Relaxed crystal structures

CaS3O10 (P21/c), relaxed in r2SCAN:
{"group": "P2_1/c", "cell": {"a": 8.425, "b": 9.075, "c": 12.935, "beta": 128.83}, "sites": [["Ca", "4e", 0.2259, 0.2253, 0.0228], ["S", "4e", 0.0556, 0.0763, 0.2128], ["S", "4e", 0.2961, 0.612, 0.1388], ["S", "4e", 0.3533, 0.6645, 0.502], ["O", "4e", 0.0078, 0.5759, 0.6728], ["O", "4e", 0.0918, 0.6552, 0.0795], ["O", "4e", 0.1182, 0.1609, 0.1497], ["O", "4e", 0.1646, 0.1045, 0.3511], ["O", "4e", 0.1784, 0.6497, 0.3488], ["O", "4e", 0.3196, 0.5644, 0.5716], ["O", "4e", 0.328, 0.0423, 0.6338], ["O", "4e", 0.3299, 0.6721, 0.0273], ["O", "4e", 0.4526, 0.6863, 0.26], ["O", "4e", 0.4608, 0.1578, 0.9793]]}

Cs2S2O6 (P63mc), relaxed in r2SCAN:
{"group": "P6_3mc", "cell": {"a": 6.349, "c": 11.672}, "sites": [["Cs", "2a", 0, 0, 0], ["Cs", "2b", "1/3", "2/3", 0.2395], ["S", "2b", "1/3", "2/3", 0.7207], ["S", "2b", "1/3", "2/3", 0.9053], ["O", "6c", 0.2044, 0.7956, 0.6909], ["O", "6c", 0.4619, 0.5381, 0.9376]]}

SrSO4 (Pnma), relaxed in r2SCAN:
{"group": "Pnma", "cell": {"a": 8.361, "b": 5.353, "c": 6.883}, "sites": [["Sr", "4c", 0.1838, 0.25, 0.1572], ["S", "4c", 0.0629, 0.25, 0.6842], ["O", "4c", 0.1952, 0.25, 0.542], ["O", "4c", 0.4057, 0.25, 0.9095], ["O", "8d", 0.0781, 0.0249, 0.8104]]}

BaSO4 (Pnma), relaxed in r2SCAN:
{"group": "Pnma", "cell": {"a": 8.905, "b": 5.454, "c": 7.177}, "sites": [["Ba", "4c", 0.1845, 0.25, 0.1577], ["S", "4c", 0.0635, 0.25, 0.6906], ["O", "4c", 0.1851, 0.25, 0.5502], ["O", "4c", 0.4135, 0.25, 0.8942], ["O", "8d", 0.0807, 0.0291, 0.8115]]}

BeSO4 (I-4), relaxed in r2SCAN:
{"group": "I-4", "cell": {"a": 4.494, "c": 6.913}, "sites": [["Be", "2a", 0, 0, 0], ["S", "2c", 0, 0.5, 0.25], ["O", "8g", 0.1371, 0.2665, 0.13]]}

K2SO4 (Pnma), relaxed in r2SCAN:
{"group": "Pnma", "cell": {"a": 7.459, "b": 5.74, "c": 10.038}, "sites": [["K", "4c", 0.0115, 0.25, 0.2013], ["K", "4c", 0.3295, 0.25, 0.9105], ["S", "4c", 0.2672, 0.25, 0.58], ["O", "4c", 0.2013, 0.25, 0.4399], ["O", "4c", 0.4652, 0.25, 0.5834], ["O", "8d", 0.1976, 0.0388, 0.6482]]}

Na2SO4 (Fddd), relaxed in r2SCAN:
{"group": "Fddd", "origin": 2, "cell": {"a": 5.855, "b": 9.73, "c": 12.268}, "sites": [["Na", "16f", 0.125, 0.4401, 0.125], ["S", "8a", 0.125, 0.125, 0.125], ["O", "32h", 0.0213, 0.285, 0.4433]]}

PbSO4 (Pnma), relaxed in r2SCAN:
{"group": "Pnma", "cell": {"a": 8.456, "b": 5.417, "c": 6.983}, "sites": [["Pb", "4c", 0.1914, 0.25, 0.1696], ["S", "4c", 0.065, 0.25, 0.6822], ["O", "4c", 0.1957, 0.25, 0.5408], ["O", "4c", 0.4087, 0.25, 0.9081], ["O", "8d", 0.0815, 0.0264, 0.806]]}

ZnSO4 (Pnma), relaxed in r2SCAN:
{"group": "Pnma", "cell": {"a": 8.615, "b": 6.678, "c": 4.763}, "sites": [["Zn", "4a", 0, 0, 0], ["S", "4c", 0.1785, 0.25, 0.4709], ["O", "4c", 0.1261, 0.25, 0.7676], ["O", "4c", 0.353, 0.25, 0.453], ["O", "8d", 0.125, 0.0663, 0.3331]]}

MgSO4 (Pnma), relaxed in r2SCAN:
{"group": "Pnma", "cell": {"a": 8.612, "b": 6.662, "c": 4.755}, "sites": [["Mg", "4a", 0, 0, 0], ["S", "4c", 0.1788, 0.25, 0.4758], ["O", "4c", 0.1244, 0.25, 0.7727], ["O", "4c", 0.3529, 0.25, 0.4613], ["O", "8d", 0.125, 0.0674, 0.3366]]}

Na2S2O7 (P-1), relaxed in r2SCAN:
{"group": "P-1", "cell": {"a": 6.751, "b": 6.818, "c": 6.861, "alpha": 83.57, "beta": 62.97, "gamma": 83.66}, "sites": [["Na", "2i", 0.1184, 0.1655, 0.255], ["Na", "2i", 0.2712, 0.3616, 0.6749], ["S", "2i", 0.2336, 0.6596, 0.2501], ["S", "2i", 0.3581, 0.8587, 0.8134], ["O", "2i", 0.0845, 0.8291, 0.35], ["O", "2i", 0.1161, 0.5101, 0.2172], ["O", "2i", 0.2061, 0.74, 0.7912], ["O", "2i", 0.2645, 0.0526, 0.8917], ["O", "2i", 0.3777, 0.5842, 0.3492], ["O", "2i", 0.4159, 0.739, 0.0096], ["O", "2i", 0.4183, 0.1437, 0.3639]]}

CdSO4 (Pmn21), relaxed in r2SCAN:
{"group": "Pmn2_1", "cell": {"a": 6.578, "b": 4.712, "c": 4.741}, "sites": [["Cd", "2a", 0, 0.1389, 0], ["S", "2a", 0, 0.666, 0.478], ["O", "2a", 0, 0.3593, 0.4181], ["O", "2a", 0, 0.7005, 0.7879], ["O", "4b", 0.1796, 0.8066, 0.3478]]}

Zn3O(SO4)2 (P21/m), relaxed in r2SCAN:
{"group": "P2_1/m", "cell": {"a": 7.397, "b": 6.651, "c": 7.934, "beta": 117.83}, "sites": [["Zn", "2a", 0, 0, 0], ["Zn", "2e", 0.1662, 0.25, 0.7778], ["Zn", "2e", 0.3743, 0.25, 0.2572], ["S", "2e", 0.5556, 0.25, 0.7143], ["S", "2e", 0.8489, 0.25, 0.3], ["O", "2e", 0.1301, 0.25, 0.008], ["O", "2e", 0.3983, 0.25, 0.5135], ["O", "2e", 0.4529, 0.25, 0.8351], ["O", "2e", 0.6333, 0.25, 0.2556], ["O", "2e", 0.9775, 0.25, 0.506], ["O", "4f", 0.1085, 0.5698, 0.7869], ["O", "4f", 0.3108, 0.5703, 0.2422]]}

MgS2O7 (P-1), relaxed in r2SCAN:
{"group": "P-1", "cell": {"a": 4.912, "b": 6.978, "c": 8.241, "alpha": 92.39, "beta": 94.72, "gamma": 105.92}, "sites": [["Mg", "1a", 0, 0, 0], ["Mg", "1h", 0.5, 0.5, 0.5], ["S", "2i", 0.0032, 0.6427, 0.2661], ["S", "2i", 0.3689, 0.7506, 0.811], ["O", "2i", 0.0885, 0.8072, 0.1643], ["O", "2i", 0.1597, 0.3208, 0.6034], ["O", "2i", 0.159, 0.8596, 0.8199], ["O", "2i", 0.2175, 0.5245, 0.8624], ["O", "2i", 0.2308, 0.5571, 0.3155], ["O", "2i", 0.3969, 0.1894, 0.0633], ["O", "2i", 0.4464, 0.7294, 0.6469]]}
